Relaxed structures: Fm-3m Ag(100) on Pnma Sn2S3(001)

12 cells of Ag(100) on 3 of Sn2S3(001), with [011] along [100]; the film is strained by +3.4% and −2.4% in the plane and −0.6% along its normal. The learned potential PET-MAD placed the film on the substrate, for up to three pairs of terminations. DFT then relaxed up to 6 Å on each side of the interface, with the rest of the substrate held and the rest of the film rigid, and the same atoms of each slab alone.

The interface (Ag72S72Sn48), relaxed in r2SCAN+rVV10:
192
Lattice="0 8.9544 0 -11.2655 0 0 0 0 53.76" pbc="T T F"
S -8.451 7.045 7.406
S -4.696 7.045 7.406
S -0.941 7.045 7.406
Sn -10.327 8.735 8.12
Sn -6.572 8.735 8.12
Sn -2.817 8.735 8.12
S -10.331 4.22 8.875
S -6.576 4.22 8.875
S -2.821 4.22 8.875
Sn -8.451 5.845 9.612
Sn -4.696 5.845 9.612
Sn -0.94 5.845 9.612
S -8.453 1.445 10.389
S -4.697 1.445 10.389
S -0.942 1.445 10.389
S -10.328 7.45 10.414
S -6.573 7.45 10.414
S -2.818 7.45 10.414
Sn -10.327 3.029 11.138
Sn -6.572 3.029 11.138
Sn -2.817 3.029 11.138
S -8.449 4.663 11.902
S -4.694 4.663 11.902
S -0.939 4.663 11.902
Sn -8.449 0.17 12.783
Sn -4.694 0.17 12.783
Sn -0.939 0.17 12.783
S -10.327 1.918 13.402
S -6.572 1.918 13.402
S -2.816 1.918 13.402
S -10.327 6.395 14.469
S -6.572 6.395 14.469
S -2.816 6.395 14.469
Sn -8.449 4.647 15.088
Sn -4.694 4.647 15.088
Sn -0.939 4.647 15.088
S -8.449 0.178 15.96
S -4.694 0.178 15.96
S -0.939 0.178 15.96
Sn -10.327 7.49 16.729
Sn -6.572 7.49 16.729
Sn -2.816 7.49 16.729
S -10.327 3.023 17.406
S -6.572 3.023 17.406
S -2.816 3.023 17.406
S -8.449 5.931 17.516
S -4.694 5.931 17.516
S -0.939 5.931 17.516
Sn -8.449 1.464 18.193
Sn -4.694 1.464 18.193
Sn -0.939 1.464 18.193
S -10.327 8.777 18.963
S -6.572 8.777 18.963
S -2.816 8.777 18.963
Sn -10.327 4.308 19.834
Sn -6.572 4.308 19.834
Sn -2.816 4.308 19.834
S -8.449 2.559 20.453
S -4.694 2.559 20.453
S -0.939 2.559 20.453
S -8.449 7.037 21.521
S -4.694 7.037 21.521
S -0.939 7.037 21.521
Sn -10.327 8.785 22.139
Sn -6.572 8.785 22.139
Sn -2.816 8.785 22.139
S -10.327 4.3 23.011
S -6.572 4.3 23.011
S -2.816 4.3 23.011
Sn -8.449 5.942 23.781
Sn -4.694 5.942 23.781
Sn -0.939 5.942 23.781
S -8.449 1.454 24.458
S -4.694 1.454 24.458
S -0.939 1.454 24.458
S -10.327 7.5 24.567
S -6.572 7.5 24.567
S -2.816 7.5 24.567
Sn -10.327 3.013 25.244
Sn -6.572 3.013 25.244
Sn -2.816 3.013 25.244
S -8.449 4.655 26.014
S -4.694 4.655 26.014
S -0.939 4.655 26.014
Sn -8.449 0.17 26.886
Sn -4.694 0.17 26.886
Sn -0.939 0.17 26.886
S -10.327 1.918 27.504
S -6.572 1.918 27.504
S -2.816 1.918 27.504
S -10.327 6.395 28.572
S -6.572 6.395 28.572
S -2.816 6.395 28.572
Sn -8.449 4.647 29.19
Sn -4.694 4.647 29.19
Sn -0.939 4.647 29.19
S -8.449 0.211 30.036
S -4.696 0.21 30.026
S -0.936 0.21 30.026
Sn -10.329 7.573 30.81
Sn -6.569 7.574 30.807
Sn -2.815 7.574 30.825
S -2.82 2.997 31.342
S -10.301 2.988 31.375
S -6.593 2.987 31.375
S -8.447 5.956 31.629
S -4.713 5.946 31.656
S -0.921 5.945 31.662
Sn -8.449 1.419 32.295
Sn -4.687 1.454 32.262
Sn -0.945 1.458 32.261
S -10.326 8.777 33.178
S -6.569 8.775 33.176
S -2.819 8.793 33.177
Sn -10.311 4.664 33.49
Sn -6.583 4.669 33.482
Sn -2.82 4.663 33.515
S -4.71 2.953 34.29
S -0.928 2.967 34.286
S -8.44 2.857 34.355
Ag -9.806 8.234 36.093
Ag -6.965 8.24 36.082
Ag -9.799 5.365 36.248
Ag -6.973 5.372 36.248
Ag -4.15 8.163 36.193
Ag -1.351 8.153 36.204
Ag -6.935 2.189 36.349
Ag -4.155 5.288 36.254
Ag -1.349 5.278 36.257
Ag -9.842 2.177 36.373
Ag -4.132 2.078 36.489
Ag -1.365 2.066 36.499
Ag -8.385 6.781 38.238
Ag -11.167 0.642 38.323
Ag -8.381 0.689 38.262
Ag -5.603 0.65 38.311
Ag -11.187 3.77 38.296
Ag -8.383 3.794 38.264
Ag -5.583 3.773 38.289
Ag -2.753 3.752 38.315
Ag -11.202 6.723 38.272
Ag -5.567 6.732 38.266
Ag -2.752 6.689 38.289
Ag -2.755 0.617 38.365
Ag -9.784 2.23 40.311
Ag -6.983 2.232 40.31
Ag -4.168 2.218 40.323
Ag -1.337 2.217 40.324
Ag -9.787 5.23 40.328
Ag -6.981 5.233 40.326
Ag -4.165 5.207 40.339
Ag -1.34 5.205 40.34
Ag -9.783 8.186 40.349
Ag -6.984 8.189 40.347
Ag -4.169 8.171 40.358
Ag -1.336 8.169 40.359
Ag -11.201 0.729 42.355
Ag -8.384 0.729 42.355
Ag -5.568 0.729 42.355
Ag -2.752 0.729 42.355
Ag -11.201 3.714 42.355
Ag -8.384 3.714 42.355
Ag -5.568 3.714 42.355
Ag -2.752 3.714 42.355
Ag -11.201 6.699 42.355
Ag -8.384 6.699 42.355
Ag -5.568 6.699 42.355
Ag -2.752 6.699 42.355
Ag -9.798 2.22 44.391
Ag -6.982 2.22 44.391
Ag -4.165 2.22 44.391
Ag -1.349 2.22 44.391
Ag -9.798 5.205 44.391
Ag -6.982 5.205 44.391
Ag -4.165 5.205 44.391
Ag -1.349 5.205 44.391
Ag -9.798 8.19 44.391
Ag -6.982 8.19 44.391
Ag -4.165 8.19 44.391
Ag -1.349 8.19 44.391
Ag -11.207 0.729 46.382
Ag -8.39 0.729 46.382
Ag -5.574 0.729 46.382
Ag -2.758 0.729 46.382
Ag -11.207 3.714 46.382
Ag -8.39 3.714 46.382
Ag -5.574 3.714 46.382
Ag -2.758 3.714 46.382
Ag -11.207 6.699 46.382
Ag -8.39 6.699 46.382
Ag -5.574 6.699 46.382
Ag -2.758 6.699 46.382

The strained slab of Fm-3m Ag(100) alone (Ag72), relaxed in r2SCAN+rVV10:
72
Lattice="0 8.9544 0 -11.2655 0 0 0 0 24" pbc="T T F"
Ag -9.794 2.224 6.959
Ag -6.977 2.224 6.959
Ag -4.161 2.224 6.959
Ag -1.345 2.224 6.959
Ag -9.794 5.209 6.959
Ag -6.977 5.209 6.959
Ag -4.161 5.209 6.959
Ag -1.345 5.209 6.959
Ag -9.794 8.193 6.959
Ag -6.977 8.193 6.959
Ag -4.161 8.193 6.959
Ag -1.345 8.193 6.959
Ag -11.201 0.73 8.95
Ag -8.385 0.73 8.95
Ag -5.568 0.73 8.95
Ag -2.752 0.73 8.95
Ag -11.201 3.715 8.95
Ag -8.385 3.715 8.95
Ag -5.568 3.715 8.95
Ag -2.752 3.715 8.95
Ag -11.201 6.7 8.95
Ag -8.385 6.7 8.95
Ag -5.568 6.7 8.95
Ag -2.752 6.7 8.95
Ag -9.791 2.222 10.986
Ag -6.975 2.222 10.986
Ag -4.159 2.222 10.986
Ag -1.342 2.222 10.986
Ag -9.791 5.207 10.986
Ag -6.975 5.207 10.986
Ag -4.159 5.207 10.986
Ag -1.342 5.207 10.986
Ag -9.791 8.192 10.986
Ag -6.975 8.192 10.986
Ag -4.159 8.192 10.986
Ag -1.342 8.192 10.986
Ag -11.197 0.73 13.014
Ag -8.381 0.73 13.014
Ag -5.565 0.73 13.014
Ag -2.748 0.73 13.014
Ag -11.197 3.714 13.014
Ag -8.381 3.714 13.014
Ag -5.565 3.714 13.014
Ag -2.748 3.714 13.014
Ag -11.197 6.699 13.014
Ag -8.381 6.699 13.014
Ag -5.565 6.699 13.014
Ag -2.748 6.699 13.014
Ag -9.794 2.22 15.05
Ag -6.978 2.22 15.05
Ag -4.162 2.22 15.05
Ag -1.345 2.22 15.05
Ag -9.794 5.205 15.05
Ag -6.978 5.205 15.05
Ag -4.162 5.205 15.05
Ag -1.345 5.205 15.05
Ag -9.794 8.19 15.05
Ag -6.978 8.19 15.05
Ag -4.162 8.19 15.05
Ag -1.345 8.19 15.05
Ag -11.203 0.729 17.041
Ag -8.387 0.729 17.041
Ag -5.571 0.729 17.041
Ag -2.754 0.729 17.041
Ag -11.203 3.714 17.041
Ag -8.387 3.714 17.041
Ag -5.571 3.714 17.041
Ag -2.754 3.714 17.041
Ag -11.203 6.699 17.041
Ag -8.387 6.699 17.041
Ag -5.571 6.699 17.041
Ag -2.754 6.699 17.041
